Relaxed surfaces of HfSn2O6 (P42/mnm)

Miller indices refer to the conventional cell with roughly a = 4.8 Å, c = 9.6 Å. A slab's termination, or an adsorbate's site, needn't be the most stable one. Unless it was free, the lattice is the bulk crystal's, which may come from another functional.

A (110) slab (8 Hf, 48 O and 16 Sn atoms), relaxed in r2SCAN:
72
Lattice="6.7755 0 0 0 9.6275 0 0 0 27.8166" pbc="T T F"
O 0 0 7.429
O 0 3.203 7.42
O 0 6.424 7.42
Hf 0 4.814 8.508
Sn 0 1.606 8.59
Sn 0 8.022 8.59
O 2.13 1.631 8.703
O 4.645 1.631 8.703
O 2.13 4.814 8.724
O 4.645 4.814 8.724
O 2.13 7.997 8.703
O 4.645 7.997 8.703
Hf 3.388 0 9.006
Sn 3.388 3.217 9.019
Sn 3.388 6.41 9.019
O 0 0 10.054
O 0 3.174 10.058
O 0 6.453 10.058
O 3.388 0 10.947
O 3.388 3.21 11.008
O 3.388 6.417 11.008
Hf 0 0 12.07
Sn 0 3.209 12.059
Sn 0 6.419 12.059
O 1.342 1.6 12.196
O 5.434 1.6 12.196
O 1.321 4.814 12.2
O 5.455 4.814 12.2
O 1.342 8.027 12.196
O 5.434 8.027 12.196
Sn 3.388 1.609 12.349
Sn 3.388 8.018 12.349
Hf 3.388 4.814 12.408
O 3.388 0 13.589
O 3.388 3.19 13.658
O 3.388 6.438 13.658
O 0 0 14.227
O 0 3.19 14.158
O 0 6.438 14.158
Hf 0 4.814 15.409
Sn 0 1.609 15.468
Sn 0 8.018 15.468
O 2.046 1.6 15.621
O 4.73 1.6 15.621
O 2.067 4.814 15.616
O 4.709 4.814 15.616
O 2.046 8.027 15.621
O 4.73 8.027 15.621
Hf 3.388 0 15.747
Sn 3.388 3.209 15.758
Sn 3.388 6.419 15.758
O 0 3.21 16.809
O 0 6.417 16.809
O 0 0 16.869
O 3.388 0 17.763
O 3.388 3.174 17.759
O 3.388 6.453 17.759
Hf 0 0 18.81
Sn 0 3.217 18.798
Sn 0 6.41 18.798
O 1.258 1.631 19.113
O 5.518 1.631 19.113
O 1.258 4.814 19.092
O 5.518 4.814 19.092
O 1.258 7.997 19.113
O 5.518 7.997 19.113
Sn 3.388 1.606 19.226
Sn 3.388 8.022 19.226
Hf 3.388 4.814 19.309
O 3.388 0 20.387
O 3.388 3.203 20.396
O 3.388 6.424 20.396

A (100) slab (6 Hf, 36 O and 12 Sn atoms), relaxed in r2SCAN:
54
Lattice="4.791 0 0 0 9.6275 0 0 0 28.8537" pbc="T T F"
O 0.679 1.622 7.419
O 0.723 4.814 7.398
O 0.679 8.006 7.419
Hf 0.157 0 8.406
Sn 0.098 3.226 8.436
Sn 0.098 6.402 8.436
O 3.748 1.638 9.28
O 3.783 4.814 9.297
O 3.748 7.989 9.28
O 1.464 0 9.897
O 1.445 3.216 9.951
O 1.445 6.411 9.951
Sn 2.443 1.614 10.823
Sn 2.443 8.013 10.823
Hf 2.441 4.814 10.853
O 3.364 0 11.728
O 3.39 3.204 11.771
O 3.39 6.423 11.771
O 0.989 1.609 12.288
O 0.973 4.814 12.332
O 0.989 8.018 12.288
Hf 0.044 0 13.217
Sn 0.045 3.211 13.235
Sn 0.045 6.417 13.235
O 3.892 1.612 14.156
O 3.901 4.814 14.163
O 3.892 8.015 14.156
O 1.506 0 14.691
O 1.496 3.201 14.698
O 1.496 6.426 14.698
Sn 2.441 1.603 15.619
Hf 2.439 4.814 15.637
Sn 2.441 8.025 15.619
O 3.368 0 16.522
O 3.385 3.204 16.566
O 3.385 6.423 16.566
O 0.994 1.609 17.083
O 0.969 4.814 17.126
O 0.994 8.018 17.083
Hf 0.045 0 18.001
Sn 0.047 3.199 18.031
Sn 0.047 6.428 18.031
O 3.84 1.598 18.903
O 3.84 8.03 18.903
O 3.859 4.814 18.957
O 1.388 0 19.557
O 1.352 3.175 19.574
O 1.352 6.452 19.574
Sn 2.494 1.588 20.418
Hf 2.552 4.814 20.448
Sn 2.494 8.04 20.418
O 3.075 3.192 21.435
O 3.075 6.436 21.435
O 3.118 0 21.455
